Relaxed surfaces of InGe6Te8 (R-3)

Miller indices refer to the conventional cell with roughly a = 10.0 Å, c = 16.3 Å. A slab's termination, or an adsorbate's site, needn't be the most stable one. Unless it was free, the lattice is the bulk crystal's, which may come from another functional.

A (0001) slab with O added as an adsorbate (12 Ge, 2 In, 1 O and 16 Te atoms), relaxed in RPBE with the first 15 atoms held:
31
Lattice="9.7449 0 0 -4.8724 8.4393 0 0 0 23.2669" pbc="T T F"
Te 0.791 2.346 4.449
Te -3.236 6.581 4.449
Te 2.445 7.951 4.449
Te 4.872 2.813 4.982
Ge -1.246 3.639 5.95
Ge 2.344 5.541 5.95
Ge -1.098 7.699 5.95
In 0 0 6.204
Ge 5.97 0.74 6.456
Ge 2.529 2.899 6.456
Ge 6.119 4.8 6.456
Te 0 5.626 7.423
Te 2.428 0.489 7.958
Te 8.107 1.858 7.958
Te 4.082 6.092 7.958
Te -2.139 5.711 12.61
Te 5.892 0.048 12.742
Te 1.914 4.262 12.835
Te 0.041 0.768 13.105
Ge 3.805 1.321 14.141
Ge 7.416 3.274 14.189
Ge -3.893 6.89 14.18
Ge 3.826 5.312 14.548
In 0.22 6.155 14.514
Ge 7.553 0.685 14.769
Ge 1.395 2.462 14.862
Te 5.071 3.198 15.749
O -3.222 7.3 15.841
Te -0.655 3.843 16.243
Te -1.357 7.99 16.266
Te 2.606 6.783 16.405

A (0001) slab with O added as an adsorbate (12 Ge, 2 In, 1 O and 16 Te atoms), relaxed in RPBE with the first 15 atoms held:
31
Lattice="9.7449 0 0 -4.8724 8.4393 0 0 0 23.2669" pbc="T T F"
Te 0.791 2.346 4.449
Te -3.236 6.581 4.449
Te 2.445 7.951 4.449
Te 4.872 2.813 4.982
Ge -1.246 3.639 5.95
Ge 2.344 5.541 5.95
Ge -1.098 7.699 5.95
In 0 0 6.204
Ge 5.97 0.74 6.456
Ge 2.529 2.899 6.456
Ge 6.119 4.8 6.456
Te 0 5.626 7.423
Te 2.428 0.489 7.958
Te 8.107 1.858 7.958
Te 4.082 6.092 7.958
Te 1.72 3.814 12.563
Te -2.394 5.213 12.801
Te 0.425 8.179 13.044
Te 4.58 8.288 13.022
Ge 0.904 1.933 14.199
Ge 7.147 2.762 14.175
Ge 3.83 4.934 14.207
In 0.03 5.592 14.517
Ge 7.397 0.119 14.815
Ge 5.993 6.343 14.855
O 2.271 1.212 15.093
Ge 3.985 0.667 15.333
Te 5.144 3.226 15.985
Te -0.6 3.054 16.074
Te 2.446 6.09 16.214
Te -1.642 6.836 16.721

A (0001) slab (12 Ge, 2 In and 16 Te atoms), relaxed in RPBE with the first 15 atoms held:
30
Lattice="9.7449 0 0 -4.8724 8.4393 0 0 0 23.2669" pbc="T T F"
Te 0.791 2.346 4.449
Te -3.236 6.581 4.449
Te 2.445 7.951 4.449
Te 4.872 2.813 4.982
Ge -1.246 3.639 5.95
Ge 2.344 5.541 5.95
Ge -1.098 7.699 5.95
In 0 0 6.204
Ge 5.97 0.74 6.456
Ge 2.529 2.899 6.456
Ge 6.119 4.8 6.456
Te 0 5.626 7.423
Te 2.428 0.489 7.958
Te 8.107 1.858 7.958
Te 4.082 6.092 7.958
Te 1.636 3.75 12.794
Te -2.44 5.143 13.002
Te 0.647 8.024 13.056
Te 4.763 8.269 13.459
Ge 7.208 2.647 14.331
Ge 3.768 4.836 14.332
Ge 3.627 0.78 14.742
Ge 1.197 1.901 14.667
In -0.023 5.56 14.696
Ge 7.366 0.032 15.069
Ge 5.928 6.279 15.061
Te 4.943 2.855 15.94
Te -0.698 3.101 16.346
Te 2.395 5.972 16.393
Te -1.688 7.364 16.607

A (0001) slab with CO added as an adsorbate (1 C, 12 Ge, 2 In, 1 O and 16 Te atoms), relaxed in RPBE with the first 15 atoms held:
32
Lattice="9.7449 0 0 -4.8724 8.4393 0 0 0 23.2669" pbc="T T F"
Te 0.791 2.346 4.449
Te -3.236 6.581 4.449
Te 2.445 7.951 4.449
Te 4.872 2.813 4.982
Ge -1.246 3.639 5.95
Ge 2.344 5.541 5.95
Ge -1.098 7.699 5.95
In 0 0 6.204
Ge 5.97 0.74 6.456
Ge 2.529 2.899 6.456
Ge 6.119 4.8 6.456
Te 0 5.626 7.423
Te 2.428 0.489 7.958
Te 8.107 1.858 7.958
Te 4.082 6.092 7.958
Te 1.633 3.769 12.857
Te -2.427 5.141 12.858
Te 0.791 7.972 12.854
Te 0.001 0 13.399
Ge 3.623 0.823 14.355
Ge 7.221 2.729 14.358
Ge 3.771 4.893 14.354
In 0 5.628 14.61
Ge 7.394 0.085 14.865
Ge 1.247 1.994 14.87
Ge 5.974 6.363 14.872
Te 4.87 2.815 15.827
Te -0.793 3.285 16.369
Te 2.425 6.114 16.366
Te -1.631 7.486 16.367
O 5.195 2.776 20.367
C 5.613 1.806 20.796

A (0001) slab (12 Ge, 2 In and 16 Te atoms), relaxed in RPBE with the first 15 atoms held:
30
Lattice="9.7449 0 0 -4.8724 8.4393 0 0 0 23.2669" pbc="T T F"
Te 0.791 2.346 4.449
Te -3.236 6.581 4.449
Te 2.445 7.951 4.449
Te 4.872 2.813 4.982
Ge -1.246 3.639 5.95
Ge 2.344 5.541 5.95
Ge -1.098 7.699 5.95
In 0 0 6.204
Ge 5.97 0.74 6.456
Ge 2.529 2.899 6.456
Ge 6.119 4.8 6.456
Te 0 5.626 7.423
Te 2.428 0.489 7.958
Te 8.107 1.858 7.958
Te 4.082 6.092 7.958
Te 1.633 3.769 12.857
Te -2.427 5.141 12.858
Te 0.791 7.972 12.854
Te 0.001 0 13.399
Ge 3.623 0.823 14.355
Ge 7.221 2.729 14.358
Ge 3.771 4.893 14.354
In 0 5.628 14.61
Ge 7.394 0.085 14.865
Ge 1.247 1.994 14.87
Ge 5.974 6.363 14.872
Te 4.87 2.815 15.827
Te -0.793 3.285 16.369
Te 2.425 6.114 16.366
Te -1.631 7.486 16.367

A (0001) slab with CO added as an adsorbate (1 C, 12 Ge, 2 In, 1 O and 16 Te atoms), relaxed in RPBE with the first 15 atoms held:
32
Lattice="9.7449 0 0 -4.8724 8.4393 0 0 0 23.2669" pbc="T T F"
Te 0.791 2.346 4.449
Te -3.236 6.581 4.449
Te 2.445 7.951 4.449
Te 4.872 2.813 4.982
Ge -1.246 3.639 5.95
Ge 2.344 5.541 5.95
Ge -1.098 7.699 5.95
In 0 0 6.204
Ge 5.97 0.74 6.456
Ge 2.529 2.899 6.456
Ge 6.119 4.8 6.456
Te 0 5.626 7.423
Te 2.428 0.489 7.958
Te 8.107 1.858 7.958
Te 4.082 6.092 7.958
Te 1.334 2.928 12.293
Te 6.7 4.794 12.782
Te 0.079 8.091 13.026
Te 4.07 7.99 13.41
C 2.153 2.212 14.294
Ge 0.228 1.828 14.428
Ge 6.628 2.555 14.441
Ge 3.02 4.09 14.496
In -0.717 5.562 14.565
Ge 3.301 0.691 14.826
Ge 5.252 5.866 14.808
Ge 1.925 8.249 15.14
O 4.229 1.271 16.298
Te -1.132 3.005 16.307
Te 1.719 5.683 16.318
Te -2.605 7.209 16.337
Te 4.859 3.226 16.437

A (0001) slab with CO added as an adsorbate (1 C, 12 Ge, 2 In, 1 O and 16 Te atoms), relaxed in RPBE with the first 15 atoms held:
32
Lattice="9.7449 0 0 -4.8724 8.4393 0 0 0 23.2669" pbc="T T F"
Te 0.791 2.346 4.449
Te -3.236 6.581 4.449
Te 2.445 7.951 4.449
Te 4.872 2.813 4.982
Ge -1.246 3.639 5.95
Ge 2.344 5.541 5.95
Ge -1.098 7.699 5.95
In 0 0 6.204
Ge 5.97 0.74 6.456
Ge 2.529 2.899 6.456
Ge 6.119 4.8 6.456
Te 0 5.626 7.423
Te 2.428 0.489 7.958
Te 8.107 1.858 7.958
Te 4.082 6.092 7.958
Te -2.425 5.11 12.582
Te 1.766 3.825 12.824
Te 0.817 7.943 12.781
Te -0.07 0.147 13.235
Ge 3.575 0.827 14.115
Ge 7.185 2.717 14.127
Ge 5.933 6.417 14.45
Ge 3.749 4.862 14.51
In -0.033 5.639 14.473
Ge 7.368 0.126 14.833
Ge 1.234 2.015 14.844
Te 4.879 2.693 15.726
Te -1.826 7.453 16.135
Te -0.88 3.34 16.177
Te 2.358 6.168 16.376
C 4.053 5.959 20.746
O 3.326 6.78 21.057

A (0001) slab with CO2H added as an adsorbate (1 C, 12 Ge, 1 H, 2 In, 2 O and 16 Te atoms), relaxed in RPBE with the first 15 atoms held:
34
Lattice="9.7449 0 0 -4.8724 8.4393 0 0 0 23.2669" pbc="T T F"
Te 0.791 2.346 4.449
Te -3.236 6.581 4.449
Te 2.445 7.951 4.449
Te 4.872 2.813 4.982
Ge -1.246 3.639 5.95
Ge 2.344 5.541 5.95
Ge -1.098 7.699 5.95
In 0 0 6.204
Ge 5.97 0.74 6.456
Ge 2.529 2.899 6.456
Ge 6.119 4.8 6.456
Te 0 5.626 7.423
Te 2.428 0.489 7.958
Te 8.107 1.858 7.958
Te 4.082 6.092 7.958
Te -2.344 5.144 12.703
Te 1.747 3.681 12.817
Te 0.827 7.857 12.923
Te 9.658 0.053 13.21
Ge 7.255 2.673 14.123
Ge 3.632 0.712 14.348
Ge 3.7 4.816 14.298
Ge 5.795 6.286 14.53
In -0.001 5.573 14.632
Ge 7.45 0.068 14.895
Ge 1.231 1.891 14.862
Te 4.909 2.772 15.652
Te -0.866 3.261 16.23
Te 2.497 6.043 16.329
Te -1.632 7.518 16.579
H 5.029 1.091 17.799
C -0.171 7.71 18.326
O 5.294 0.467 18.511
O -0.038 6.778 19.07

A (0001) slab with CO added as an adsorbate (1 C, 12 Ge, 2 In, 1 O and 16 Te atoms), relaxed in RPBE with the first 15 atoms held:
32
Lattice="9.7449 0 0 -4.8724 8.4393 0 0 0 23.2669" pbc="T T F"
Te 0.791 2.346 4.449
Te -3.236 6.581 4.449
Te 2.445 7.951 4.449
Te 4.872 2.813 4.982
Ge -1.246 3.639 5.95
Ge 2.344 5.541 5.95
Ge -1.098 7.699 5.95
In 0 0 6.204
Ge 5.97 0.74 6.456
Ge 2.529 2.899 6.456
Ge 6.119 4.8 6.456
Te 0 5.626 7.423
Te 2.428 0.489 7.958
Te 8.107 1.858 7.958
Te 4.082 6.092 7.958
Te -0.076 6.903 12.795
Te 7.035 3.952 13.047
Te 4.589 7.577 13.149
Te 1.554 2.973 13.228
Ge 4.164 1.201 14.004
C -1.38 7.8 14.195
Ge 2.14 7.56 14.263
Ge 5.558 5.526 14.64
O 6.454 0.768 14.837
In -0.384 4.491 14.863
Ge 3.318 4.178 15.051
Ge 1.202 0.993 15.269
Ge 6.666 2.47 15.61
Te -2.012 6.826 15.974
Te 1.909 6.009 16.452
Te 3.579 2.065 16.674
Te -0.6 2.398 16.908

A (0001) slab with N added as an adsorbate (12 Ge, 2 In, 1 N and 16 Te atoms), relaxed in RPBE with the first 15 atoms held:
31
Lattice="9.7449 0 0 -4.8724 8.4393 0 0 0 23.2669" pbc="T T F"
Te 0.791 2.346 4.449
Te -3.236 6.581 4.449
Te 2.445 7.951 4.449
Te 4.872 2.813 4.982
Ge -1.246 3.639 5.95
Ge 2.344 5.541 5.95
Ge -1.098 7.699 5.95
In 0 0 6.204
Ge 5.97 0.74 6.456
Ge 2.529 2.899 6.456
Ge 6.119 4.8 6.456
Te 0 5.626 7.423
Te 2.428 0.489 7.958
Te 8.107 1.858 7.958
Te 4.082 6.092 7.958
Te -1.925 5.905 12.857
Te 6.19 0.298 12.976
Te 2.394 4.617 13.179
Te 0.331 0.965 13.337
Ge 4.136 1.57 14.404
Ge 7.715 3.483 14.443
Ge -3.555 7.15 14.523
In 0.464 6.399 14.729
Ge 4.21 5.582 14.917
Ge 7.852 0.897 15.021
Ge 1.726 2.668 15.097
Te 5.396 3.433 16.036
N -3.023 7.558 16.22
Te -0.324 4.036 16.467
Te -1.126 8.157 16.476
Te 2.921 7.025 16.676

A (0001) slab with H added as an adsorbate (12 Ge, 1 H, 2 In and 16 Te atoms), relaxed in RPBE with the first 15 atoms held:
31
Lattice="9.7449 0 0 -4.8724 8.4393 0 0 0 23.2669" pbc="T T F"
Te 0.791 2.346 4.449
Te -3.236 6.581 4.449
Te 2.445 7.951 4.449
Te 4.872 2.813 4.982
Ge -1.246 3.639 5.95
Ge 2.344 5.541 5.95
Ge -1.098 7.699 5.95
In 0 0 6.204
Ge 5.97 0.74 6.456
Ge 2.529 2.899 6.456
Ge 6.119 4.8 6.456
Te 0 5.626 7.423
Te 2.428 0.489 7.958
Te 8.107 1.858 7.958
Te 4.082 6.092 7.958
Te 1.604 3.733 12.841
Te -2.436 5.324 12.853
Te 1.005 7.944 12.868
H 7.477 1.955 13.348
Te -4.853 8.432 13.589
Ge 3.691 0.739 14.069
Ge 3.794 4.939 14.135
Ge 7.188 3.153 14.307
In 0.141 5.671 14.598
Ge 1.361 1.994 14.925
Ge 7.421 0.032 15.119
Ge 6.021 6.416 15.063
Te 4.88 2.792 15.547
Te -0.811 3.26 16.251
Te 2.565 5.99 16.348
Te -1.468 7.576 16.275

A (0001) slab with H added as an adsorbate (12 Ge, 1 H, 2 In and 16 Te atoms), relaxed in RPBE with the first 15 atoms held:
31
Lattice="9.7449 0 0 -4.8724 8.4393 0 0 0 23.2669" pbc="T T F"
Te 0.791 2.346 4.449
Te -3.236 6.581 4.449
Te 2.445 7.951 4.449
Te 4.872 2.813 4.982
Ge -1.246 3.639 5.95
Ge 2.344 5.541 5.95
Ge -1.098 7.699 5.95
In 0 0 6.204
Ge 5.97 0.74 6.456
Ge 2.529 2.899 6.456
Ge 6.119 4.8 6.456
Te 0 5.626 7.423
Te 2.428 0.489 7.958
Te 8.107 1.858 7.958
Te 4.082 6.092 7.958
Te -2.496 5.273 12.897
Te 1.682 3.832 13.047
Te 0.711 8.017 13.082
Te 9.529 0.189 13.4
Ge 7.091 2.809 14.357
Ge 3.506 0.854 14.528
Ge 3.624 4.923 14.582
Ge 5.684 6.441 14.74
In -0.139 5.711 14.769
Ge 7.312 0.209 15.073
Ge 1.105 2.02 15.061
Te 4.779 2.866 15.924
Te -0.981 3.403 16.422
Te 2.342 6.186 16.538
Te -1.597 7.665 16.787
H -0.037 7.937 17.382

A (0001) slab with OH added as an adsorbate (12 Ge, 1 H, 2 In, 1 O and 16 Te atoms), relaxed in RPBE with the first 15 atoms held:
32
Lattice="9.7449 0 0 -4.8724 8.4393 0 0 0 23.2669" pbc="T T F"
Te 0.791 2.346 4.449
Te -3.236 6.581 4.449
Te 2.445 7.951 4.449
Te 4.872 2.813 4.982
Ge -1.246 3.639 5.95
Ge 2.344 5.541 5.95
Ge -1.098 7.699 5.95
In 0 0 6.204
Ge 5.97 0.74 6.456
Ge 2.529 2.899 6.456
Ge 6.119 4.8 6.456
Te 0 5.626 7.423
Te 2.428 0.489 7.958
Te 8.107 1.858 7.958
Te 4.082 6.092 7.958
Te 1.485 3.738 12.825
Te -2.598 5.382 12.784
Te 0.899 8.128 13.056
Te -0.029 0.118 13.755
Ge 7.205 2.887 14.001
Ge 3.722 4.915 14.028
Ge 3.507 0.918 14.285
In -0.149 5.687 14.469
Ge 1.205 2.228 15.095
Ge 5.986 6.385 15.075
Ge 2.583 8.027 15.09
Te 4.868 2.952 15.521
Te -0.988 3.523 16.219
O 7.001 0.808 16.382
Te 2.471 5.772 16.356
Te -1.597 7.616 16.353
H 7.099 0.374 17.249
